Relaxed point defects in LuTaO4 (P2/c)

Each is one defect in a periodic cell, named by the atoms that it adds and removes. Nearby atoms may have rearranged, and its site needn't be the most stable one. Unless it was free, the lattice is the bulk crystal's, which may come from another functional.

One Ta vacancy (Lu16O64Ta15, charge +1), loosely relaxed in r2SCAN:
95
Lattice="0 10.8571 0 -10.109 5.4286 0.0356 -1.064 5.4286 10.4088" pbc="T T T"
O -1.254 3.01 0.02
O -1.456 8.489 0.03
O -6.383 13.924 0.07
O -3.808 4.984 0.516
O -8.854 5.081 0.503
O -3.904 10.433 0.529
O -7.911 11.849 1.117
Lu -0.145 1.168 1.262
Ta -2.586 3.772 1.291
Lu -5.189 6.607 1.349
Ta -2.75 9.21 1.318
Lu -5.233 12.182 1.294
Ta -7.731 14.637 1.318
Lu -10.223 12.219 1.392
O -1.415 4.994 2.068
O -6.604 5.091 2.117
O -1.522 10.407 2.105
O -7.067 11.114 2.111
O -1.475 2.387 2.647
O -1.672 7.8 2.634
O -8.194 8.335 2.597
O -4.085 8.44 2.584
O -9.068 13.926 2.563
O -3.876 13.905 2.583
O -6.736 7.936 2.75
O -6.58 13.466 2.722
O -4.117 5.826 3.096
O -4.189 11.287 3.109
O -9.262 16.707 3.129
O -9.363 11.324 3.223
Ta -7.893 12.394 3.775
Ta -2.951 7.044 3.915
Lu -0.41 9.552 3.913
Ta -2.908 12.469 3.886
Lu -5.458 15.007 3.903
Lu -0.442 4.213 3.951
Ta -8.058 6.947 4.027
Lu -5.49 9.552 3.99
O -1.777 5.819 4.706
O -6.798 11.195 4.718
O -1.744 11.26 4.714
O -6.745 16.657 4.733
O -9.244 13.198 5.127
O -9.354 7.786 5.178
O -4.277 7.79 5.175
O -1.887 8.437 5.23
O -4.209 13.151 5.188
O -1.881 13.884 5.221
O -6.876 13.796 5.258
O -6.936 8.395 5.353
O -4.412 10.372 5.724
O -4.382 15.814 5.713
O -9.379 15.866 5.703
O -9.456 10.361 5.768
Lu -5.755 6.655 6.544
Ta -3.204 9.171 6.499
Lu -10.738 12.095 6.489
Lu -5.707 12.099 6.503
Ta -8.226 14.564 6.455
Ta -3.195 14.609 6.504
Ta -8.259 9.164 6.582
Lu -10.767 17.521 6.583
O -2.012 4.964 7.291
O -1.988 10.378 7.274
O -7.037 15.784 7.27
O -7.115 10.433 7.385
O -9.567 13.823 7.692
O -2.121 7.789 7.834
O -4.504 8.444 7.785
O -2.162 13.163 7.843
O -4.496 13.878 7.798
O -9.591 19.223 7.776
O -7.222 7.773 7.93
O -7.153 13.216 7.87
O -9.753 11.229 8.305
O -4.621 11.254 8.319
O -4.623 16.679 8.302
O -9.709 16.631 8.495
Lu -0.944 9.522 8.985
Ta -8.46 12.387 9.025
Ta -3.45 7.044 9.101
Lu -5.965 9.563 9.12
Ta -3.461 12.473 9.146
Lu -0.944 15.003 9.092
Lu -5.944 15.062 9.054
Ta -8.522 17.879 9.272
O -7.163 16.702 9.842
O -7.244 11.306 9.927
O -2.179 11.292 9.924
O -2.281 16.684 9.916
O -9.804 13.367 10.288
O -9.961 18.858 10.286
O -4.727 7.804 10.378
O -4.912 13.243 10.37
O -8.359 13.811 10.427

One Ta vacancy (Lu16O64Ta15, charge +3), loosely relaxed in r2SCAN:
95
Lattice="0 10.8571 0 -10.109 5.4286 0.0356 -1.064 5.4286 10.4088" pbc="T T T"
O -6.378 13.9 0.044
O -1.153 3.024 0.062
O -1.416 8.464 0.089
O -8.732 13.067 0.093
O -3.776 4.993 0.514
O -3.9 10.424 0.494
O -8.891 15.786 0.488
O -8.215 10.872 0.911
Lu -5.075 12.209 1.214
Ta -2.555 3.782 1.282
Lu -10.208 6.625 1.311
Lu -5.222 6.626 1.341
Ta -2.765 9.21 1.337
Ta -7.711 14.6 1.328
Lu -0.248 6.784 1.405
O -7.266 10.852 1.738
O -1.421 4.998 2.124
O -1.543 10.424 2.105
O -6.534 4.929 2.167
O -3.901 13.891 2.534
O -4.166 8.45 2.555
O -6.696 13.066 2.556
O -9.046 13.903 2.611
O -1.496 2.372 2.658
O -1.721 7.834 2.675
O -8.513 8.332 2.694
O -7.054 7.963 2.76
O -4.13 5.837 3.089
O -4.202 11.281 3.081
O -9.219 16.647 3.08
O -9.344 11.344 3.233
Ta -2.981 7.034 3.947
Lu -0.447 9.585 3.902
Ta -8.036 12.475 3.925
Ta -2.929 12.464 3.875
Lu -5.398 15.005 3.938
Lu -0.417 4.188 3.973
Lu -5.497 9.541 4.035
Ta -8.155 6.895 4.127
O -1.781 5.839 4.73
O -6.685 5.881 4.709
O -6.827 11.236 4.68
O -1.765 11.273 4.733
O -4.246 13.218 5.131
O -4.293 7.828 5.172
O -9.326 13.291 5.178
O -6.934 13.896 5.19
O -1.895 13.892 5.249
O -9.391 7.839 5.272
O -1.904 8.467 5.256
O -6.96 8.479 5.382
O -9.297 16.002 5.608
O -4.355 5.005 5.698
O -4.405 10.418 5.709
O -9.454 10.439 5.771
Lu -5.713 6.706 6.538
Lu -0.669 6.707 6.49
Ta -3.192 9.232 6.515
Lu -5.68 12.131 6.469
Ta -8.232 14.683 6.464
Ta -3.189 14.65 6.515
Ta -8.259 9.254 6.6
Lu -0.704 12.138 6.556
O -2.026 5.006 7.334
O -1.983 10.423 7.315
O -7.038 15.868 7.295
O -7.194 10.575 7.453
O -9.527 13.913 7.692
O -4.477 8.469 7.775
O -7.1 13.265 7.793
O -4.484 13.893 7.782
O -2.089 7.83 7.853
O -7.163 7.859 7.889
O -2.134 13.221 7.897
O -9.553 19.331 7.879
O -4.616 11.274 8.293
O -4.606 16.698 8.303
O -9.805 11.317 8.361
O -9.667 16.67 8.371
Ta -8.334 12.328 8.942
Lu -11.002 14.978 9.024
Ta -3.401 7.037 9.08
Lu -5.934 9.587 9.125
Lu -5.965 15.042 9.056
Lu -0.985 15.005 9.094
Ta -8.455 17.901 9.135
Ta -3.456 12.466 9.152
O -7.167 16.759 9.845
O -2.177 11.286 9.944
O -2.253 16.696 9.939
O -7.272 11.212 9.98
O -9.414 13.409 10.324
O -4.662 7.829 10.357
O -4.886 13.228 10.367
O -7.955 13.739 10.399

One Ta vacancy (Lu16O64Ta15, charge -2, atomic moments summing to 0.9 μB), loosely relaxed in r2SCAN:
95
Lattice="0 10.8571 0 -10.109 5.4286 0.0356 -1.064 5.4286 10.4088" pbc="T T T"
O -1.303 8.521 0.015
O -3.616 7.759 0.059
O -6.393 13.902 0.071
O -8.914 5.028 0.538
O -3.868 5.01 0.488
O -3.86 10.423 0.527
O -8.237 10.94 0.949
Ta -2.689 3.814 1.304
Lu -5.304 6.795 1.261
Ta -2.628 9.246 1.31
Lu -5.174 12.205 1.268
Ta -7.702 14.699 1.322
Lu -10.121 6.784 1.389
Lu -0.147 6.766 1.36
O -7.273 11.086 1.873
O -1.466 4.991 2.093
O -6.518 5.055 2.105
O -1.443 10.435 2.126
O -1.699 2.322 2.555
O -1.593 7.805 2.628
O -3.907 8.578 2.643
O -9.018 13.886 2.565
O -4.002 13.957 2.608
O -6.622 13.337 2.661
O -6.51 7.839 2.821
O -9.133 8.332 2.756
O -4.118 5.911 3.073
O -4.246 11.313 3.093
O -9.091 16.63 3.133
O -9.395 11.372 3.256
Ta -7.974 12.453 3.846
Ta -2.92 7.063 3.906
Ta -7.989 7.163 3.864
Lu -10.494 9.556 3.908
Ta -2.967 12.468 3.89
Lu -10.473 15.031 3.937
Lu -5.502 15.084 3.9
Lu -5.456 9.46 3.969
O -6.777 11.21 4.59
O -1.768 5.863 4.74
O -1.751 11.295 4.703
O -6.835 16.679 4.752
O -4.253 7.764 5.206
O -1.878 8.498 5.214
O -9.258 13.195 5.18
O -4.228 13.161 5.231
O -6.901 13.839 5.2
O -1.891 13.908 5.189
O -9.247 7.714 5.341
O -6.924 8.452 5.315
O -9.452 10.352 5.73
O -4.384 10.379 5.705
O -4.394 15.803 5.71
O -9.487 15.785 5.781
Lu -5.775 6.639 6.502
Ta -3.189 9.183 6.512
Lu -5.74 12.066 6.484
Ta -8.208 14.585 6.484
Ta -3.192 14.612 6.513
Ta -8.277 9.161 6.569
Lu -10.71 12.073 6.55
Lu -10.752 17.491 6.57
O -1.995 4.951 7.318
O -7.002 10.36 7.278
O -1.998 10.381 7.319
O -7.048 15.788 7.34
O -7.24 13.146 7.721
O -9.564 13.881 7.742
O -2.128 7.762 7.817
O -4.495 8.505 7.816
O -2.146 13.165 7.8
O -4.484 13.92 7.847
O -7.216 7.766 7.874
O -9.583 19.277 7.859
O -9.659 11.252 8.308
O -4.628 11.305 8.32
O -4.634 16.731 8.298
O -9.712 16.644 8.469
Ta -3.462 7.064 9.12
Lu -6.005 9.616 9.122
Ta -3.408 12.47 9.138
Lu -11.032 14.889 9.089
Ta -8.503 12.59 9.193
Lu -6.008 14.988 9.159
Ta -8.507 17.896 9.181
Lu -10.995 20.507 9.151
O -7.397 11.204 9.924
O -2.136 11.306 9.935
O -7.173 16.775 9.87
O -2.268 5.903 9.951
O -9.983 13.26 10.238
O -7.36 13.759 10.309
O -4.791 7.801 10.402
O -2.473 8.571 10.38
O -9.834 18.704 10.412

One Ta vacancy (Lu16O64Ta15, atomic moments summing to 2.6 μB), loosely relaxed in r2SCAN:
95
Lattice="0 10.8571 0 -10.109 5.4286 0.0356 -1.064 5.4286 10.4088" pbc="T T T"
O -1.324 8.533 0.045
O -8.72 13.083 0.137
O -3.855 5.033 0.489
O -3.869 10.458 0.494
O -8.899 15.841 0.476
Ta -2.676 3.83 1.303
Lu -5.253 6.726 1.346
Ta -2.666 9.278 1.314
Lu -5.134 12.222 1.256
Ta -7.737 14.645 1.324
Lu -10.136 6.794 1.364
Lu -0.242 6.825 1.373
O -7.736 9.906 1.463
O -6.644 10.26 1.964
O -6.512 4.957 2.116
O -1.457 5.017 2.091
O -1.483 10.476 2.11
O -1.671 2.368 2.579
O -1.623 7.859 2.648
O -3.954 8.55 2.614
O -6.718 13.132 2.555
O -4.022 13.947 2.57
O -9.053 13.951 2.625
O -9.088 8.369 2.712
O -6.501 7.733 2.859
O -9.188 11.307 3.028
O -4.107 5.883 3.1
O -4.216 11.314 3.075
O -9.134 16.676 3.11
Ta -7.988 7.13 3.894
Ta -2.94 7.092 3.918
Lu -10.479 9.561 3.896
Lu -0.402 9.65 3.904
Ta -8.015 12.49 3.89
Ta -2.972 12.49 3.879
Lu -5.473 15.07 3.933
Lu -5.488 9.488 3.961
O -6.803 11.254 4.622
O -1.733 5.894 4.686
O -1.775 11.316 4.713
O -6.872 16.657 4.784
O -4.27 7.79 5.204
O -1.899 8.508 5.228
O -9.311 13.225 5.169
O -4.255 13.216 5.188
O -6.927 13.884 5.2
O -1.894 13.93 5.195
O -9.287 7.769 5.312
O -6.944 8.477 5.315
O -9.435 10.413 5.688
O -4.412 10.416 5.688
O -4.394 15.85 5.71
O -9.499 15.834 5.779
Lu -5.781 6.685 6.497
Ta -3.222 9.228 6.501
Lu -10.767 12.123 6.5
Lu -5.756 12.105 6.483
Lu -0.672 12.106 6.527
Ta -8.221 14.649 6.481
Ta -3.198 14.638 6.492
Ta -8.295 9.2 6.561
O -2.023 5.009 7.292
O -7.053 10.416 7.295
O -2.033 10.432 7.309
O -7.088 15.856 7.365
O -9.578 13.902 7.72
O -2.137 7.807 7.817
O -4.507 8.529 7.807
O -7.229 13.234 7.785
O -2.145 13.236 7.834
O -4.497 13.935 7.81
O -7.211 7.789 7.865
O -9.587 19.334 7.887
O -9.7 11.267 8.277
O -4.634 11.322 8.294
O -4.662 16.759 8.305
O -9.741 16.673 8.464
Lu -0.968 9.503 9.007
Ta -3.463 7.098 9.108
Lu -6.008 9.648 9.108
Ta -3.438 12.491 9.128
Ta -8.591 12.55 9.103
Lu -5.961 15.055 9.094
Lu -0.973 15.084 9.077
Ta -8.511 17.921 9.162
O -2.264 5.926 9.925
O -2.169 11.328 9.935
O -7.335 11.359 9.909
O -7.323 16.727 9.973
O -9.921 13.32 10.237
O -4.786 7.836 10.385
O -2.451 8.57 10.392
O -4.738 13.231 10.42
O -7.322 13.782 10.373
O -7.485 19.394 10.411

One Ta vacancy (Lu16O64Ta15, charge +2, atomic moments summing to 0.9 μB), loosely relaxed in r2SCAN:
95
Lattice="0 10.8571 0 -10.109 5.4286 0.0356 -1.064 5.4286 10.4088" pbc="T T T"
O -1.229 3.016 0.043
O -1.427 8.466 0.063
O -6.388 13.893 0.099
O -3.795 4.986 0.51
O -8.865 5.056 0.504
O -3.896 10.425 0.52
O -8.154 11.142 0.799
Lu -5.141 12.206 1.25
Lu -0.14 1.186 1.263
Ta -2.575 3.781 1.293
Ta -2.742 9.208 1.328
Ta -7.724 14.665 1.328
Lu -5.174 6.602 1.359
Lu -0.173 6.787 1.356
O -7.189 11.02 1.725
O -1.415 5 2.094
O -1.525 10.417 2.108
O -6.555 5.031 2.154
O -8.19 8.356 2.635
O -4.088 8.438 2.579
O -9.052 13.907 2.567
O -3.896 13.891 2.555
O -1.486 2.389 2.659
O -1.674 7.812 2.661
O -6.638 13.294 2.687
O -6.75 7.912 2.752
O -4.112 5.816 3.108
O -4.201 11.278 3.093
O -9.24 16.707 3.115
O -9.323 11.333 3.208
Ta -2.957 7.037 3.933
Lu -0.433 9.575 3.912
Ta -7.992 12.467 3.889
Ta -2.924 12.465 3.879
Lu -5.449 14.973 3.923
Lu -0.439 4.217 3.968
Lu -5.47 9.538 4.02
Ta -8.059 6.945 4.053
O -6.799 11.219 4.64
O -1.766 5.83 4.728
O -1.762 11.262 4.717
O -6.732 16.665 4.74
O -9.361 7.813 5.182
O -4.279 7.802 5.176
O -1.893 8.45 5.246
O -9.298 13.249 5.16
O -4.233 13.181 5.155
O -1.884 13.881 5.237
O -6.911 13.831 5.275
O -6.941 8.422 5.351
O -4.403 10.396 5.726
O -4.374 15.822 5.705
O -9.379 15.904 5.686
O -9.443 10.404 5.76
Lu -5.733 6.676 6.54
Ta -3.192 9.202 6.514
Lu -10.759 12.102 6.528
Lu -5.703 12.106 6.496
Lu -0.676 12.111 6.534
Ta -8.239 14.633 6.488
Ta -3.188 14.629 6.511
Ta -8.253 9.199 6.579
O -2.004 4.968 7.317
O -1.981 10.399 7.299
O -7.039 15.825 7.294
O -7.108 10.469 7.376
O -9.549 13.855 7.716
O -4.491 8.449 7.783
O -4.494 13.874 7.784
O -9.581 19.258 7.792
O -7.204 7.82 7.906
O -2.103 7.805 7.851
O -7.132 13.237 7.881
O -2.15 13.183 7.87
O -9.754 11.237 8.323
O -4.62 11.257 8.313
O -4.597 16.681 8.289
O -9.689 16.644 8.427
Ta -8.432 12.375 9.017
Lu -11.028 14.972 9.043
Ta -3.423 7.038 9.094
Lu -5.96 9.565 9.116
Ta -3.461 12.465 9.146
Lu -0.934 14.981 9.107
Lu -5.93 15.068 9.051
Ta -8.505 17.886 9.199
O -7.104 16.783 9.799
O -2.177 11.285 9.932
O -2.264 16.681 9.923
O -7.253 11.276 9.952
O -9.744 13.354 10.311
O -4.705 7.814 10.363
O -4.899 13.241 10.368
O -8.303 13.789 10.43
O -9.882 18.771 10.365
